Relaxed structures from a DFT study of interstitial H in amorphous Ga-Zn oxide (Ga:Zn = 5:1)

They can include metastable forms and reference structures, such as a clean host or a free molecule. Learned potentials proposed many of the starting structures, and made any amorphous part.

A periodic cell (Ga60HO102Zn12, charge -1), relaxed in r2SCAN:
175
Lattice="12.8622 0 0 0 12.8622 0 0 0 12.8622" pbc="T T T"
Ga 4.825 7.679 0.026
Ga 4.396 1.607 0.056
O 2.637 2.147 0.145
O 12.318 6.623 0.115
O 9.561 8.3 0.072
O 10.559 1.12 0.303
O 7.794 1.153 0.537
O 6.593 8.27 0.465
Ga 2.511 9.905 0.527
O 7.958 5.595 0.554
O 4.795 5.901 0.605
O 1.724 5.453 0.703
O 1.03 8.819 0.797
Ga 8.146 7.35 0.899
Ga 9.831 9.945 0.971
O 5.783 11.153 1.02
O 0.439 0.323 1.127
O 3.984 8.931 1.125
O 2.787 11.592 1.254
O 10.548 4.778 1.367
O 0.141 3.652 1.632
Ga 3.354 5.441 1.599
Ga 12.372 5.424 1.581
Ga 11.584 0.665 1.75
Ga 6.574 9.67 1.747
O 4.557 1.033 1.852
O 8.301 10.429 1.868
Ga 7.513 1.792 2.217
Zn 12.713 8.442 2.234
Zn 4.522 11.982 2.229
O 10.953 9.314 2.298
O 10.769 12.062 2.413
Ga 1.634 12.476 2.443
O 3.252 3.762 2.484
O 6.186 3.05 2.562
Ga 10.386 3.507 2.708
O 8.448 7.737 2.656
Ga 1.463 3.154 2.761
O 8.591 3.2 2.847
Ga 4.509 2.477 2.971
O 12.749 6.594 2.975
Zn 4.056 8.263 3.011
O 0.579 11.05 2.954
O 11.304 1.94 3.072
O 3.198 6.495 3.105
Zn 8.965 11.794 3.133
O 5.915 8.807 3.234
O 1.749 1.429 3.289
O 5.975 5.871 3.285
O 7.687 0.355 3.352
Ga 7.208 4.391 3.529
Ga 11.682 10.849 3.575
Ga 9.59 8.728 3.814
Ga 7.015 7.392 3.993
O 5.332 11.709 4.045
O 2.651 12.048 4.086
O 12.772 9.139 4.239
O 3.185 9.489 4.234
O 1.16 4.238 4.288
O 10.829 4.394 4.276
O 9.989 10.504 4.349
O 8.172 5.691 4.449
Ga 1.501 10.182 4.389
Ga 2.196 5.784 4.471
O 10.622 7.438 4.705
Ga 2.747 0.846 4.8
O 4.237 1.927 4.761
Ga 12.501 7.351 4.822
Ga 6.739 12.573 4.798
Zn 11.277 1.278 4.925
Ga 5.157 5.545 4.956
Ga 9.841 5.81 5.04
O 8.125 8.525 5.032
O 12.057 12.307 5.03
O 6.086 3.958 5.061
Ga 4.359 10.591 5.137
Ga 12.405 4.208 5.226
O 1.495 7.239 5.264
O 5.694 7.122 5.635
O 9.641 0.679 5.702
O 3.496 5.175 5.682
O 7.82 11.429 5.739
O 12.348 5.804 6.044
Zn 9.909 11.64 6.014
O 6.542 0.997 6.144
Ga 5.554 2.578 6.083
O 12.362 2.608 6.102
O 5.517 9.628 6.25
Ga 7.339 9.709 6.154
O 1.235 10.627 6.237
O 1.697 0.89 6.298
Ga 0.466 12.334 6.331
O 3.774 11.515 6.681
Ga 8.329 1.289 6.792
O 8.005 3.063 6.903
O 9.94 5.573 6.889
O 3.059 8.62 7.045
Ga 1.506 7.605 7.1
Ga 4.825 7.959 7.059
O 12.538 8.043 7.128
Ga 0.938 2.316 7.226
O 10.658 10.306 7.163
O 4.799 3.319 7.592
Ga 3.455 4.93 7.56
Ga 11.416 6.6 7.604
Ga 9.086 4.199 7.725
Zn 12.473 10.036 7.668
Ga 2.552 10.309 7.681
O 7.876 9.145 7.84
O 2.114 3.609 7.869
O 12.771 12.157 8.033
O 4.731 6.203 8.128
Ga 4.942 11.746 8.126
O 2.014 6.216 8.184
Ga 9.62 9.412 8.313
O 8.823 0.477 8.389
O 4.57 0.536 8.749
O 10.127 7.664 8.721
O 6.59 11.245 8.667
O 5.152 8.621 8.818
O 1.172 9.529 8.763
O 10.21 3.229 8.852
O 0.682 1.791 8.972
O 8.199 5.251 9.005
Ga 4.91 2.285 9.132
O 12.151 5.693 9.051
O 3.575 10.886 9.191
Ga 6.715 9.48 9.376
Ga 9.835 1.541 9.465
Ga 0.117 0.021 9.718
Ga 1.876 3.019 9.71
Ga 1.003 6.04 9.711
Ga 8.809 6.861 9.749
Zn 8.055 12.056 9.652
Ga 5.432 6.887 9.786
O 9.434 10.501 9.817
O 6.592 2.516 9.868
Ga 7.091 4.277 10.082
Zn 11.1 4.539 10.059
O 7.268 7.766 10.106
Zn 3.439 0.144 10.318
O 11.336 0.839 10.319
O 3.484 2.402 10.276
Ga 3.988 9.519 10.456
O 12.549 11.158 10.535
Ga 0.727 9.466 10.584
O 1.413 4.52 10.66
O 5.806 5.346 10.74
O 1.02 7.505 10.816
O 1.629 0.036 10.911
O 5.651 10.175 10.979
Ga 10.864 10.597 10.97
O 8.889 1.325 11.053
O 4.409 7.773 11.086
O 9.895 6.19 11.197
O 11.7 8.938 11.195
O 2.412 9.87 11.493
O 8.042 3.841 11.644
O 7.639 12.025 11.563
O 10.793 3.74 11.715
O 4.729 0.124 11.831
Ga 11.378 2.026 11.802
Ga 7.295 2.115 11.765
O 0.298 2.304 11.864
Ga 10.994 7.489 12.031
Ga 5.952 11.599 12.114
Ga 9.064 0.033 12.477
Ga 1.357 0.931 12.484
O 5.727 2.817 12.554
Zn 1.339 3.802 12.595
Ga 9.438 4.753 12.579
O 10.144 11.268 12.555
Zn 6.19 4.775 12.725
Ga 1.346 7.181 12.669
H 2.899 7.319 12.665

A periodic cell (Ga60HO102Zn12, charge -1), relaxed in HSE06:
175
Lattice="12.8622 0 0 0 12.8622 0 0 0 12.8622" pbc="T T T"
Ga 4.842 7.681 0.027
Ga 4.394 1.605 0.057
O 2.639 2.145 0.118
O 12.314 6.621 0.114
O 9.574 8.302 0.081
O 10.569 1.099 0.295
O 7.813 1.17 0.546
O 7.969 5.609 0.538
O 6.605 8.273 0.465
Ga 2.513 9.892 0.531
O 4.805 5.91 0.61
O 1.742 5.454 0.675
O 1.034 8.812 0.8
Ga 8.157 7.355 0.898
Ga 9.829 9.946 0.974
O 5.793 11.146 1.016
O 0.444 0.32 1.136
O 3.987 8.923 1.12
O 2.786 11.568 1.277
O 10.544 4.76 1.358
O 0.149 3.68 1.648
Ga 12.35 5.428 1.577
Ga 3.354 5.451 1.587
Ga 11.585 0.662 1.748
Ga 6.58 9.664 1.746
O 4.542 1.038 1.849
O 8.302 10.419 1.874
Ga 7.521 1.789 2.23
Zn 12.708 8.453 2.232
Zn 4.532 11.983 2.221
O 10.951 9.326 2.3
O 10.773 12.065 2.418
Ga 1.634 12.467 2.447
O 3.255 3.768 2.47
O 6.191 3.032 2.595
Ga 10.381 3.507 2.712
O 8.455 7.736 2.655
Ga 1.469 3.171 2.762
O 8.59 3.199 2.86
Ga 4.503 2.48 2.963
O 12.726 6.601 2.961
Zn 4.051 8.273 3.013
O 0.576 11.049 2.966
O 11.293 1.938 3.063
O 3.19 6.5 3.09
Zn 8.969 11.786 3.133
O 5.921 8.792 3.222
O 1.753 1.443 3.276
O 5.982 5.86 3.317
O 7.685 0.344 3.352
Ga 7.212 4.38 3.554
Ga 11.682 10.855 3.579
Ga 9.593 8.728 3.815
Ga 7.026 7.386 3.985
O 5.316 11.72 4.059
O 2.631 12.063 4.097
O 12.78 9.132 4.237
O 3.182 9.504 4.237
O 1.172 4.249 4.29
O 10.839 4.401 4.269
O 8.186 5.689 4.445
Ga 1.497 10.185 4.397
O 9.996 10.501 4.352
Ga 2.224 5.78 4.468
O 10.623 7.44 4.701
Ga 2.732 0.865 4.788
O 4.226 1.936 4.752
Ga 12.501 7.341 4.797
Ga 6.739 12.567 4.798
Zn 11.276 1.274 4.925
Ga 5.195 5.541 4.997
Ga 9.851 5.812 5.042
O 8.122 8.527 5.021
O 12.069 12.311 5.034
O 6.109 3.953 5.09
Ga 12.414 4.218 5.217
Ga 4.351 10.598 5.15
O 1.49 7.216 5.258
O 9.645 0.671 5.713
O 3.518 5.18 5.682
O 5.716 7.118 5.665
O 7.812 11.415 5.728
O 12.334 5.813 6.032
Zn 9.903 11.629 6.018
O 6.55 1.002 6.129
Ga 5.54 2.563 6.072
O 12.37 2.622 6.092
Ga 7.329 9.698 6.148
O 5.51 9.62 6.242
O 1.236 10.626 6.242
O 1.69 0.9 6.29
Ga 0.477 12.333 6.333
O 3.769 11.495 6.704
Ga 8.333 1.291 6.789
O 8.03 3.061 6.902
O 9.945 5.575 6.889
O 3.049 8.602 7.049
Ga 1.501 7.583 7.084
Ga 4.819 7.957 7.062
O 12.548 8.038 7.142
Ga 0.932 2.317 7.222
O 10.655 10.315 7.188
O 4.795 3.296 7.584
Ga 3.451 4.928 7.556
Ga 11.418 6.606 7.603
Ga 9.094 4.201 7.723
Zn 12.477 10.035 7.661
Ga 2.547 10.287 7.69
O 7.876 9.152 7.834
O 2.118 3.607 7.852
O 12.784 12.168 8.032
O 4.718 6.192 8.135
O 2.006 6.205 8.179
Ga 4.925 11.729 8.152
Ga 9.613 9.412 8.319
O 8.81 0.491 8.396
O 10.117 7.664 8.715
O 6.578 11.227 8.671
O 4.576 0.521 8.77
O 10.214 3.225 8.841
O 5.151 8.604 8.815
O 1.165 9.541 8.774
O 0.684 1.802 8.967
O 8.21 5.24 9.013
Ga 4.919 2.273 9.124
O 12.148 5.703 9.051
O 3.571 10.857 9.196
Ga 6.707 9.465 9.366
Ga 9.83 1.546 9.463
Zn 8.046 12.047 9.64
Ga 0.109 0.026 9.717
Ga 1.886 3.026 9.686
Ga 0.999 6.044 9.709
Ga 8.81 6.857 9.745
Ga 5.426 6.883 9.784
O 9.431 10.497 9.823
O 6.587 2.52 9.877
Zn 11.106 4.525 10.042
Ga 7.092 4.274 10.082
O 7.268 7.758 10.088
Zn 3.427 0.177 10.336
O 11.338 0.859 10.309
O 3.485 2.403 10.253
Ga 3.987 9.519 10.475
O 12.537 11.163 10.538
O 1.41 4.513 10.639
Ga 0.723 9.473 10.586
O 5.81 5.346 10.732
O 1.011 7.503 10.816
O 1.61 0.054 10.913
O 5.652 10.175 10.979
Ga 10.86 10.597 10.975
O 8.904 1.348 11.062
O 4.422 7.778 11.09
O 9.894 6.204 11.197
O 11.701 8.944 11.2
O 2.407 9.866 11.5
O 7.619 12.074 11.552
O 10.775 3.741 11.701
O 8.03 3.849 11.65
O 4.714 0.115 11.847
Ga 11.361 2.03 11.801
Ga 7.302 2.12 11.773
O 0.273 2.312 11.896
Ga 10.998 7.492 12.029
Ga 5.949 11.599 12.111
Ga 9.061 0.042 12.472
Ga 1.339 0.943 12.488
O 5.731 2.807 12.561
Zn 1.35 3.806 12.579
Ga 9.436 4.761 12.567
O 10.118 11.264 12.55
Zn 6.19 4.778 12.714
Ga 1.346 7.18 12.666
H 2.9 7.333 12.653

A periodic cell (Ga60HO102Zn12, charge -1), relaxed in r2SCAN:
175
Lattice="12.8622 0 0 0 12.8622 0 0 0 12.8622" pbc="T T T"
O 2.683 2.139 0.09
O 9.715 8.217 0.143
O 10.624 0.959 0.284
O 2.165 5.697 0.423
Ga 2.525 9.704 0.371
O 7.885 1.195 0.547
O 7.977 5.594 0.529
O 6.757 8.363 0.47
O 5.002 5.964 0.588
O 1.074 8.606 0.67
Ga 8.231 7.322 0.953
O 3.886 8.603 1.004
Ga 9.986 9.888 1.035
O 5.71 11.102 1.099
O 2.792 11.355 1.082
O 0.538 0.24 1.208
O 10.428 4.51 1.29
O 0.335 3.982 1.446
Ga 12.062 5.485 1.464
Ga 3.565 5.611 1.617
Ga 11.66 0.633 1.778
O 4.646 1.078 1.791
Ga 6.726 9.744 1.795
O 8.427 10.508 1.816
Ga 7.497 1.815 2.225
H 1.304 8.127 2.259
Ga 1.598 12.017 2.307
Zn 4.452 12.052 2.305
O 6.209 3.151 2.424
O 3.313 3.917 2.409
O 10.914 11.982 2.425
O 10.987 9.233 2.463
Zn 12.002 7.575 2.556
O 8.476 7.8 2.699
Ga 10.309 3.461 2.802
Ga 1.471 3.587 2.807
Ga 4.536 2.569 2.862
Zn 4.175 8.426 2.938
O 11.287 1.933 3.035
O 8.542 3.158 3.059
O 0.65 10.704 3.088
Zn 9.072 11.896 3.098
O 6.077 5.959 3.166
O 1.088 7.899 3.205
O 7.697 0.346 3.331
O 3.493 6.542 3.272
O 6.018 8.885 3.253
O 1.363 2.02 3.614
Ga 7.173 4.446 3.555
O 2.814 12.463 3.598
Ga 11.74 10.855 3.754
Ga 9.581 8.82 3.87
O 0.991 4.894 4.101
Ga 7.046 7.398 4.056
O 5.398 11.648 4.053
O 3.236 9.562 4.195
O 10.87 4.429 4.298
O 9.914 10.617 4.385
O 8.188 5.718 4.486
Ga 2.041 6.389 4.458
Ga 1.379 9.537 4.451
Ga 2.609 1.121 4.558
O 4.234 2.015 4.628
O 10.712 7.396 4.558
Ga 4.889 5.69 4.656
Ga 6.752 12.575 4.795
Zn 11.416 1.349 4.938
O 5.877 4.097 4.927
O 12.385 9.47 4.924
O 12.195 12.397 4.979
Ga 9.857 5.811 5.064
O 8.192 8.521 5.123
Ga 12.475 4.396 5.25
Ga 4.463 10.527 5.155
O 5.661 7.102 5.535
O 1.329 7.674 5.588
Ga 12.255 7.77 5.578
O 9.735 0.732 5.706
O 3.298 5.461 5.653
O 7.788 11.493 5.88
O 6.551 1.084 6.044
Ga 5.523 2.654 5.957
O 12.48 2.752 6.052
Zn 9.865 11.693 6.088
O 1.819 0.885 6.229
O 12.298 5.915 6.219
Ga 7.405 9.733 6.232
O 1.458 10.616 6.187
Ga 0.661 12.277 6.211
O 5.596 9.574 6.298
O 3.939 11.542 6.641
Ga 8.342 1.331 6.724
O 7.994 3.112 6.752
O 9.88 5.615 6.929
Ga 4.896 7.901 7.048
O 3.189 8.634 7.087
Ga 1.026 2.299 7.152
O 10.61 10.345 7.244
O 4.775 3.335 7.501
Ga 3.418 4.993 7.461
Ga 1.538 7.836 7.488
O 12.343 8.079 7.456
Ga 2.703 10.368 7.589
Ga 9.006 4.203 7.699
O 2.124 3.645 7.844
Ga 11.311 6.527 7.828
Zn 12.457 10.207 7.766
O 7.872 9.105 7.922
O 0.073 12.147 7.946
O 4.726 6.205 8.108
Ga 5.044 11.753 8.123
O 1.985 6.239 8.241
O 8.796 0.483 8.334
Ga 9.614 9.394 8.393
O 4.598 0.519 8.718
O 1.269 9.405 8.668
O 10.136 3.214 8.81
O 6.626 11.222 8.812
O 0.738 1.764 8.906
O 10.04 7.628 8.856
O 5.147 8.597 8.876
Ga 4.923 2.274 9.023
O 8.092 5.228 8.973
O 12.129 5.64 9.201
O 3.619 10.906 9.161
Ga 9.831 1.51 9.427
Ga 6.715 9.445 9.467
Ga 0.167 0.016 9.658
Ga 1.935 2.976 9.661
Zn 8.091 12.091 9.742
O 6.61 2.462 9.77
Ga 1.019 5.924 9.759
Ga 5.348 6.834 9.806
Ga 8.688 6.794 9.796
O 9.442 10.489 9.887
Ga 7.011 4.221 10.048
Zn 11.053 4.433 10.086
O 11.364 0.81 10.248
O 3.532 2.357 10.219
O 7.189 7.722 10.207
Zn 3.452 0.109 10.285
O 12.569 11.048 10.331
Ga 3.998 9.461 10.379
Ga 0.761 9.371 10.512
O 1.449 4.417 10.679
O 5.739 5.285 10.724
O 1.204 7.45 10.775
O 1.621 0.023 10.909
O 8.851 1.148 10.992
Ga 10.923 10.527 10.971
O 4.31 7.692 11.134
O 11.762 8.843 11.127
O 5.616 10.077 11.072
O 9.802 6.092 11.177
O 2.412 9.822 11.361
O 7.984 3.788 11.606
Ga 7.318 2.035 11.724
O 10.663 3.563 11.658
O 7.648 11.898 11.691
O 4.738 0.058 11.806
Ga 11.4 1.922 11.8
Ga 10.978 7.383 11.896
O 0.284 2.258 11.973
Ga 5.921 11.527 12.185
Ga 1.391 0.911 12.517
O 5.747 2.754 12.455
Ga 9.376 4.648 12.544
O 12.288 6.242 12.53
Ga 9.082 12.796 12.535
Zn 1.433 3.841 12.617
Ga 1.156 7.052 12.594
O 10.261 11.174 12.573
Zn 6.223 4.684 12.723
Ga 5.096 7.697 12.807
Ga 4.421 1.568 12.857

A periodic cell (Ga60HO102Zn12, charge -1), relaxed in HSE06:
175
Lattice="12.8622 0 0 0 12.8622 0 0 0 12.8622" pbc="T T T"
Ga 4.423 1.571 -0.001
O 2.685 2.137 0.065
O 9.719 8.218 0.146
O 10.636 0.945 0.279
O 2.18 5.7 0.41
Ga 2.528 9.693 0.371
O 7.991 5.604 0.521
O 6.76 8.358 0.465
O 7.903 1.204 0.559
O 5.004 5.964 0.595
O 1.086 8.593 0.674
Ga 8.236 7.326 0.952
O 3.893 8.603 1.003
Ga 9.978 9.886 1.033
O 5.719 11.1 1.088
O 2.789 11.335 1.092
O 0.541 0.24 1.213
O 10.436 4.504 1.286
O 0.353 4.002 1.451
Ga 12.063 5.485 1.462
Ga 3.565 5.609 1.616
Ga 11.662 0.632 1.778
O 4.627 1.084 1.791
Ga 6.722 9.737 1.785
O 8.422 10.495 1.817
Ga 7.515 1.812 2.24
H 1.316 8.127 2.264
Ga 1.6 12.011 2.304
Zn 4.455 12.054 2.301
O 3.317 3.915 2.403
O 10.919 11.988 2.436
O 6.218 3.125 2.463
Zn 12.016 7.598 2.546
O 10.978 9.241 2.458
O 8.479 7.794 2.697
Ga 10.313 3.466 2.802
Ga 1.478 3.599 2.812
Ga 4.534 2.567 2.864
Zn 4.171 8.424 2.945
O 11.279 1.932 3.03
O 8.549 3.165 3.057
O 0.649 10.713 3.099
Zn 9.073 11.878 3.094
O 6.081 5.945 3.183
O 1.102 7.906 3.206
O 6.02 8.871 3.236
O 7.705 0.34 3.336
O 3.492 6.535 3.269
O 1.369 2.036 3.612
Ga 7.175 4.436 3.579
O 2.807 12.475 3.589
Ga 11.742 10.86 3.76
Ga 9.581 8.815 3.867
O 0.998 4.897 4.109
Ga 7.048 7.393 4.05
O 5.391 11.654 4.063
O 3.235 9.566 4.202
O 10.874 4.439 4.292
Ga 1.379 9.539 4.449
O 9.919 10.609 4.385
O 8.194 5.716 4.488
Ga 2.048 6.388 4.459
Ga 2.601 1.126 4.551
O 4.224 2.019 4.627
O 10.704 7.402 4.571
Ga 4.9 5.686 4.669
Ga 6.754 12.573 4.796
Zn 11.409 1.345 4.939
O 5.879 4.094 4.945
O 12.39 9.463 4.913
O 12.195 12.395 4.992
Ga 9.861 5.814 5.066
O 8.182 8.526 5.109
Ga 12.475 4.402 5.245
Ga 4.458 10.532 5.162
O 5.664 7.098 5.543
O 1.325 7.664 5.584
Ga 12.255 7.771 5.575
O 9.736 0.728 5.728
O 3.304 5.464 5.652
O 7.784 11.482 5.87
O 6.558 1.089 6.033
Ga 5.51 2.644 5.954
O 12.487 2.762 6.047
Zn 9.859 11.682 6.087
O 1.809 0.889 6.218
O 12.285 5.917 6.212
Ga 7.394 9.726 6.224
O 1.454 10.614 6.192
Ga 0.664 12.275 6.216
O 5.589 9.563 6.287
Ga 8.341 1.331 6.728
O 3.936 11.526 6.656
O 8.006 3.108 6.759
O 9.884 5.608 6.929
Ga 4.887 7.896 7.045
Ga 1.024 2.301 7.145
O 3.18 8.621 7.089
O 10.611 10.352 7.262
O 12.342 8.074 7.446
O 4.775 3.316 7.5
Ga 3.411 4.999 7.458
Ga 1.526 7.829 7.482
Ga 2.697 10.35 7.59
Ga 9.01 4.203 7.699
O 2.128 3.646 7.831
Ga 11.31 6.528 7.823
Zn 12.458 10.215 7.777
O 7.875 9.114 7.912
O 0.087 12.151 7.952
O 4.715 6.201 8.111
Ga 5.022 11.742 8.144
O 1.973 6.237 8.238
O 8.782 0.496 8.349
Ga 9.61 9.393 8.394
O 4.604 0.509 8.738
O 1.26 9.392 8.668
O 10.137 3.209 8.803
O 10.033 7.627 8.844
O 6.615 11.207 8.797
O 0.745 1.771 8.897
O 5.142 8.587 8.871
Ga 4.931 2.266 9.02
O 8.103 5.218 8.981
O 12.124 5.649 9.201
O 3.607 10.884 9.159
Ga 9.828 1.514 9.431
Ga 6.706 9.435 9.447
Ga 1.941 2.985 9.642
Ga 0.164 0.023 9.658
Zn 8.081 12.076 9.723
O 6.605 2.468 9.784
Ga 1.013 5.926 9.757
Ga 5.349 6.833 9.803
Ga 8.691 6.792 9.789
O 9.446 10.483 9.888
Ga 7.016 4.219 10.052
Zn 11.054 4.422 10.071
O 11.369 0.829 10.241
O 3.53 2.361 10.199
O 7.19 7.718 10.181
Zn 3.443 0.144 10.305
O 12.563 11.045 10.33
Ga 4.002 9.46 10.384
Ga 0.76 9.369 10.512
O 1.442 4.413 10.663
O 5.748 5.289 10.717
O 1.196 7.445 10.778
O 1.605 0.037 10.914
O 8.873 1.182 11.011
Ga 10.922 10.526 10.974
O 4.329 7.698 11.135
O 11.763 8.847 11.134
O 5.62 10.086 11.059
O 9.801 6.107 11.175
O 2.411 9.807 11.363
O 7.981 3.799 11.614
Ga 7.331 2.044 11.741
O 10.659 3.57 11.652
O 7.633 11.949 11.672
O 4.726 0.057 11.82
Ga 11.388 1.928 11.801
Ga 10.979 7.387 11.897
O 0.265 2.264 12
Ga 5.92 11.532 12.176
Ga 1.377 0.922 12.521
O 5.757 2.748 12.468
Ga 9.383 4.657 12.539
O 12.286 6.251 12.533
Ga 9.083 12.808 12.525
Zn 1.441 3.841 12.611
Ga 1.156 7.047 12.593
O 10.24 11.171 12.568
Zn 6.228 4.693 12.713
Ga 5.097 7.692 12.813

A periodic cell (Ga60O102Zn12), relaxed in r2SCAN:
174
Lattice="12.8622 0 0 0 12.8622 0 0 0 12.8622" pbc="T T T"
Ga 4.518 1.53 0.014
O 2.766 2.061 0.085
O 9.62 8.239 0.134
O 10.692 1.053 0.257
O 2.13 5.654 0.417
Ga 2.527 9.739 0.354
Ga 11.975 4.639 0.527
O 7.852 5.626 0.476
O 6.692 8.386 0.494
O 7.941 1.249 0.554
O 4.927 5.97 0.598
O 1.009 8.665 0.629
Ga 8.151 7.344 0.967
O 3.806 8.585 1.01
Ga 9.916 9.902 1.028
O 2.768 11.398 1.04
O 5.674 11.102 1.101
O 0.526 0.192 1.165
O 0.431 3.692 1.248
O 10.319 4.584 1.326
Ga 3.512 5.614 1.655
Ga 11.69 0.709 1.781
O 4.694 1.055 1.814
Ga 6.683 9.761 1.831
O 8.385 10.527 1.838
Ga 7.471 1.841 2.229
Zn 12.813 8.592 2.246
Ga 1.562 11.974 2.301
Zn 4.431 12.036 2.331
O 6.17 3.17 2.433
O 3.271 3.876 2.355
O 10.991 9.291 2.404
O 10.938 12.088 2.49
O 8.431 7.794 2.703
Ga 1.449 3.444 2.756
Ga 4.507 2.562 2.861
Ga 10.239 3.528 2.876
O 11.313 2.048 3.017
Zn 4.096 8.418 2.96
O 0.663 10.516 2.992
O 8.484 3.202 3.083
Zn 9.074 11.92 3.101
O 5.963 5.973 3.198
O 3.323 6.582 3.237
O 7.688 0.367 3.321
O 5.936 8.89 3.254
O 1.377 1.805 3.411
O 0.319 7.14 3.414
Ga 7.082 4.466 3.601
O 2.762 12.339 3.634
Ga 11.728 10.892 3.788
Ga 9.57 8.804 3.871
O 1.035 4.608 4.12
Ga 6.966 7.426 4.077
O 5.386 11.677 4.079
O 3.228 9.627 4.201
O 10.808 4.519 4.31
Ga 1.829 6.315 4.359
O 9.907 10.619 4.369
Ga 2.571 1.045 4.53
O 8.086 5.745 4.532
O 4.173 1.979 4.611
Ga 4.793 5.709 4.7
Ga 1.445 9.67 4.69
O 10.55 7.479 4.76
Ga 6.747 12.614 4.796
Zn 11.407 1.332 4.896
O 5.786 4.098 4.95
O 12.421 9.521 4.942
O 12.3 12.424 4.909
Ga 9.761 5.869 5.097
Ga 12.371 7.639 5.122
O 8.098 8.593 5.073
Ga 12.426 4.366 5.213
Ga 4.472 10.552 5.195
O 5.582 7.133 5.544
O 1.49 7.813 5.483
O 3.203 5.461 5.64
O 9.735 0.707 5.655
Ga 5.417 2.636 5.948
O 7.755 11.529 5.906
O 6.566 1.152 6.02
O 12.423 2.728 6.044
O 12.475 5.931 6.113
Zn 9.796 11.682 6.091
O 1.804 0.936 6.22
O 5.586 9.602 6.348
Ga 7.393 9.758 6.258
O 1.457 10.705 6.285
Ga 0.625 12.362 6.285
Ga 8.368 1.359 6.69
O 8.16 3.148 6.733
O 3.929 11.563 6.684
O 10.02 5.586 6.931
Ga 0.999 2.353 7.138
Ga 4.871 7.923 7.078
O 3.187 8.692 7.154
O 10.586 10.377 7.225
O 12.439 8.096 7.297
Ga 1.514 7.859 7.4
O 4.741 3.334 7.506
Ga 3.372 5.034 7.451
Zn 12.459 10.118 7.564
Ga 9.135 4.21 7.733
Ga 11.443 6.587 7.704
Ga 2.704 10.398 7.696
O 2.078 3.686 7.855
O 7.896 9.106 7.93
O 12.845 12.121 7.967
O 4.723 6.206 8.12
Ga 5.079 11.766 8.132
O 2.004 6.301 8.228
O 8.814 0.508 8.313
Ga 9.642 9.413 8.393
O 4.663 0.542 8.731
O 1.25 9.438 8.692
O 10.118 7.655 8.826
O 6.653 11.221 8.83
O 0.76 1.73 8.874
O 8.155 5.255 8.945
O 5.173 8.594 8.904
Ga 4.935 2.306 9.038
O 10.173 3.253 8.967
O 12.161 5.676 9.149
O 3.668 10.935 9.22
Ga 9.863 1.495 9.411
Ga 6.747 9.442 9.481
Ga 1.916 2.959 9.651
Ga 1.044 5.95 9.73
Ga 8.744 6.836 9.73
Zn 8.115 12.098 9.743
Ga 0.204 12.845 9.661
O 6.635 2.489 9.782
Ga 5.374 6.827 9.81
O 9.462 10.508 9.895
Ga 7.093 4.238 10.027
Zn 11.049 4.545 10.125
O 11.4 0.829 10.232
O 3.532 2.387 10.223
O 7.237 7.716 10.207
Zn 3.512 0.111 10.28
Ga 4.031 9.449 10.392
O 12.593 11.084 10.449
Ga 0.746 9.39 10.514
O 1.467 4.437 10.664
O 5.811 5.278 10.731
O 1.122 7.428 10.838
O 1.691 12.831 10.882
O 8.914 1.159 10.995
Ga 10.926 10.566 10.998
O 4.318 7.668 11.136
O 5.651 10.056 11.095
O 9.845 6.089 11.182
O 11.741 8.869 11.187
O 2.423 9.776 11.36
O 8.181 3.735 11.501
Ga 11.528 1.925 11.748
Ga 7.371 2.041 11.703
O 7.671 11.949 11.702
O 4.808 0.063 11.794
O 0.43 2.203 11.829
O 11.057 3.773 11.888
Ga 10.93 7.441 11.951
Ga 5.961 11.515 12.192
Ga 1.455 0.832 12.5
O 5.814 2.768 12.459
Zn 1.783 3.746 12.522
Ga 9.123 12.84 12.544
Ga 9.268 4.736 12.562
Ga 1.152 7.04 12.643
O 10.254 11.219 12.607
Zn 6.109 4.698 12.702
O 12.216 6.374 12.807
Ga 5.048 7.705 12.829
